Relaxed structures: I4/mcm Ba3TiS5(001) on I-4 Cu2ZnSnSe4(001)

1 cell of Ba3TiS5(001) on 2 of Cu2ZnSnSe4(001), with [100] along [110]; the film is strained by −4.7% and −4.7% in the plane and +4.5% along its normal. The learned potential PET-MAD placed the film on the substrate, for up to three pairs of terminations. DFT then relaxed up to 6 Å on each side of the interface, with the rest of the substrate held and the rest of the film rigid, and the same atoms of each slab alone.

The interface (18 Ba, 16 Cu, 30 S, 32 Se, 8 Sn, 6 Ti and 8 Zn atoms), relaxed in r2SCAN+rVV10:
118
Lattice="5.6784 5.6784 0 -5.6784 5.6784 0 0 0 60.48" pbc="T T F"
Sn -0.953 7.682 7.236
Se 4.33 4.402 8.338
Se -2.01 4.738 8.47
Se -3.675 6.542 8.459
Se 1.361 7.194 8.489
Cu 2.204 5.085 9.076
Cu -2.692 8.42 9.667
Zn -5.531 5.641 9.85
Zn -0.181 5.694 9.836
Cu -2.834 2.926 9.86
Se -1.323 1.534 11.139
Se 1.364 4.113 11.15
Se -1.356 7.229 11.322
Se 1.363 9.806 11.328
Cu 0 2.839 12.708
Sn -2.839 5.678 12.708
Sn 2.839 5.678 12.708
Cu 0 8.518 12.708
Se 1.322 1.473 14.182
Se -1.321 4.205 14.182
Se 1.322 7.151 14.182
Se -1.321 9.884 14.182
Cu 0 0 15.54
Zn -2.839 2.839 15.54
Zn 2.839 2.839 15.54
Cu 0 5.678 15.54
Se -4.205 4.357 16.899
Se 1.473 4.357 16.899
Se -1.473 7 16.899
Se 4.205 7 16.899
Sn 0 2.839 18.373
Cu -2.839 5.678 18.373
Cu 2.839 5.678 18.373
Sn 0 8.518 18.373
Se -1.518 4.312 19.847
Se 4.161 4.312 19.847
Se -4.161 7.045 19.847
Se 1.518 7.045 19.847
Zn 0 0 21.206
Cu -2.839 2.839 21.206
Cu 2.839 2.839 21.206
Zn 0 5.678 21.206
Se -1.366 1.518 22.564
Se 1.366 4.161 22.564
Se -1.366 7.196 22.564
Se 1.366 9.839 22.564
Cu -0.02 2.855 24.02
Cu 0.007 8.521 24.042
Sn -2.842 5.672 24.066
Sn 2.832 5.698 24.05
Se 1.218 1.416 25.472
Se -1.354 4.154 25.515
Se 1.336 7.197 25.538
Se -1.31 9.914 25.496
Zn 2.683 2.918 26.719
Cu -0.019 5.704 26.82
Zn -2.783 2.808 27.047
Cu 0.136 11.218 27.021
Se -1.455 7.218 27.947
Se 1.389 4.352 28.2
Se 4.331 6.941 28.297
Se 1.313 9.678 28.412
Cu -3.193 5.915 28.806
Sn 0.134 2.666 30.013
Ba 4.1 4.324 30.22
S -3.373 7.267 30.519
Ba -0.158 6.106 30.559
S -0.452 0.612 32.523
S 1.698 4.651 32.538
S -1.902 4.515 32.607
S -0.199 8.383 32.565
Ti -0.113 4.519 33.916
Ti -0.242 10.219 33.882
Ba -3.034 7.313 34.034
Ba 2.663 7.402 34.209
S -4.178 4.573 35.328
S -0.138 2.784 35.352
S 3.751 4.487 35.373
S -0.198 6.236 35.376
Ba -0.2 0.636 37.55
S -3.034 7.361 37.548
Ba -1.985 4.518 37.551
Ba 1.595 4.525 37.551
S 2.644 7.362 37.558
Ba -0.189 8.412 37.551
S -0.194 2.782 39.767
S -4.13 4.521 39.769
S 3.743 4.524 39.767
S -0.197 6.264 39.768
Ti -0.195 4.523 41.173
Ba -3.034 7.361 41.171
Ba 2.645 7.362 41.175
Ti -0.194 10.2 41.174
S -0.188 0.585 42.58
S -1.936 4.522 42.581
S 1.547 4.525 42.577
S -0.201 8.459 42.578
Ba -0.189 2.733 44.795
Ba -4.084 4.525 44.796
Ba 3.693 4.518 44.795
Ba -0.199 6.314 44.795
S -3.034 7.362 44.803
S 2.645 7.361 44.793
S -0.215 0.531 46.962
S 1.532 4.523 46.993
S -1.884 4.564 47.005
S -0.227 8.457 47.008
Ba -3.059 7.328 48.191
Ba 2.652 7.384 48.151
Ti -0.167 4.542 48.475
Ti -0.233 10.193 48.453
S -0.191 2.655 49.684
S -4.08 4.476 49.714
S 3.647 4.441 49.856
S 0.022 6.285 49.931
Ba -0.202 8.735 51.912
Ba 1.235 4.014 51.957
S -2.586 7.997 53.244

The strained slab of I4/mcm Ba3TiS5(001) alone (18 Ba, 30 S and 6 Ti atoms), relaxed in r2SCAN+rVV10:
54
Lattice="5.6784 5.6784 0 -5.6784 5.6784 0 0 0 38.4" pbc="T T F"
S 0.086 9.831 7.196
Ba -1.626 7.96 8.408
Ba -0.639 0.866 8.474
S 3.645 4.682 10.515
S -3.869 6.739 10.458
S -2.046 2.629 10.667
S -0.247 6.522 10.688
Ti -2.125 6.547 11.902
Ti 3.574 6.478 11.917
Ba 0.709 3.685 12.226
Ba 0.763 9.331 12.167
S -0.371 0.807 13.366
S -2.147 4.834 13.376
S 1.878 6.505 13.413
S -2.102 8.248 13.382
Ba -2.104 2.634 15.575
S 0.731 3.682 15.584
Ba 3.564 4.732 15.576
Ba -3.898 6.523 15.577
Ba -0.319 6.516 15.576
S 0.73 9.36 15.574
S -0.368 0.844 17.792
S -2.109 4.78 17.793
S 1.826 6.519 17.795
S -2.107 8.263 17.794
Ba 0.73 3.682 19.2
Ti -2.109 6.521 19.199
Ti 3.568 6.52 19.199
Ba 0.73 9.36 19.197
S -2.116 2.583 20.605
S 3.576 4.778 20.603
S -3.851 6.523 20.602
S -0.368 6.52 20.606
Ba -0.319 0.838 22.821
S 0.73 3.681 22.819
Ba -2.115 4.732 22.821
Ba 1.78 6.523 22.821
Ba -2.104 8.313 22.82
S 0.731 9.36 22.828
S -2.089 2.53 24.988
S 3.602 4.777 25.034
S -3.836 6.521 25.019
S -0.42 6.562 25.031
Ba 0.722 3.704 26.177
Ba 0.755 9.326 26.217
Ti -2.137 6.54 26.5
Ti 3.607 6.512 26.479
S -2.113 4.654 27.709
S 1.776 6.475 27.739
S -0.273 0.761 27.882
S -2.326 8.283 27.956
Ba 3.577 5.055 29.938
Ba -3.538 6.012 29.983
S 0.282 9.995 31.269

The interface (18 Ba, 16 Cu, 30 S, 32 Se, 8 Sn, 6 Ti and 8 Zn atoms), relaxed in r2SCAN+rVV10:
118
Lattice="5.6784 5.6784 0 -5.6784 5.6784 0 0 0 60.48" pbc="T T F"
Se -4.012 4.203 7.91
Se 3.999 7.167 7.909
Se 1.232 4.433 8
Cu 5.663 5.675 7.97
Se -1.236 6.936 8.001
Zn 2.839 2.849 8.086
Cu 2.979 5.527 9.371
Cu -2.974 5.829 9.371
Sn -0.254 2.88 9.487
Sn 0.254 8.48 9.489
Se 1.417 1.478 10.928
Se -1.416 9.882 10.931
Se -1.632 4.43 10.988
Se 1.633 6.929 10.986
Zn 0 0 12.304
Cu -2.839 2.839 12.304
Cu 2.839 2.839 12.304
Zn 0 5.678 12.304
Se -1.366 1.518 13.662
Se 1.366 4.161 13.662
Se -1.366 7.196 13.662
Se 1.366 9.839 13.662
Cu 0 2.839 15.136
Sn -2.839 5.678 15.136
Sn 2.839 5.678 15.136
Cu 0 8.518 15.136
Se 1.322 1.473 16.61
Se -1.321 4.205 16.61
Se 1.322 7.151 16.61
Se -1.321 9.884 16.61
Cu 0 0 17.969
Zn -2.839 2.839 17.969
Zn 2.839 2.839 17.969
Cu 0 5.678 17.969
Se -4.205 4.357 19.328
Se 1.473 4.357 19.328
Se -1.473 7 19.328
Se 4.205 7 19.328
Sn 0 2.839 20.802
Cu -2.839 5.678 20.802
Cu 2.839 5.678 20.802
Sn 0 8.518 20.802
Se -1.518 4.312 22.276
Se 4.161 4.312 22.276
Se -4.161 7.045 22.276
Se 1.518 7.045 22.276
Cu -2.854 2.855 23.594
Zn -0.008 5.682 23.595
Zn -0.004 0.012 23.687
Cu -2.805 8.495 23.669
Se 1.269 4.117 24.936
Se -1.431 1.553 24.985
Se -1.295 7.168 25.021
Se 1.407 9.792 25.013
Sn 2.753 5.629 26.375
Cu -0.139 2.895 26.501
Sn -2.805 5.651 26.476
Cu 0.152 8.366 26.533
Se -1.177 10.063 27.62
Se 1.586 1.74 27.713
Se -1.288 4.239 28.224
Se 1.492 7.084 28.15
Cu 0.127 5.695 29.573
Zn -3.038 3.29 29.698
Ba -0.557 0.836 29.8
Ba -1.918 8.079 29.9
S 0.659 9.562 30.352
S -1.98 2.714 31.83
S -0.26 6.185 31.756
S 3.399 4.782 31.932
S -3.86 6.748 31.989
Ti -2.018 6.45 33.2
Ti 3.5 6.585 33.215
Ba 0.742 9.434 33.41
Ba 0.784 3.664 33.591
S -0.451 0.839 34.682
S -2.126 4.772 34.7
S 1.8 6.595 34.679
S -1.972 8.191 34.663
Ba -2.1 2.629 36.888
S 0.734 3.676 36.896
Ba 3.568 4.726 36.889
Ba -3.895 6.518 36.889
Ba -0.315 6.511 36.889
S 0.734 9.354 36.886
S -0.365 0.839 39.105
S -2.105 4.775 39.105
S 1.83 6.514 39.107
S -2.103 8.257 39.106
Ba 0.734 3.676 40.513
Ti -2.105 6.516 40.511
Ti 3.572 6.515 40.512
Ba 0.734 9.354 40.509
S -2.112 2.578 41.918
S 3.58 4.773 41.916
S -3.847 6.518 41.915
S -0.364 6.515 41.919
Ba -0.315 0.833 44.134
S 0.734 3.676 44.131
Ba -2.111 4.726 44.133
Ba 1.784 6.518 44.134
Ba -2.1 8.307 44.133
S 0.735 9.355 44.141
S -2.085 2.525 46.3
S 3.606 4.771 46.346
S -3.832 6.516 46.331
S -0.416 6.557 46.343
Ba 0.726 3.698 47.489
Ba 0.759 9.321 47.529
Ti -2.133 6.535 47.813
Ti 3.611 6.507 47.791
S -2.109 4.648 49.022
S 1.78 6.47 49.052
S -0.269 0.755 49.194
S -2.322 8.278 49.269
Ba 3.58 5.05 51.25
Ba -3.534 6.007 51.295
S 0.286 9.99 52.582
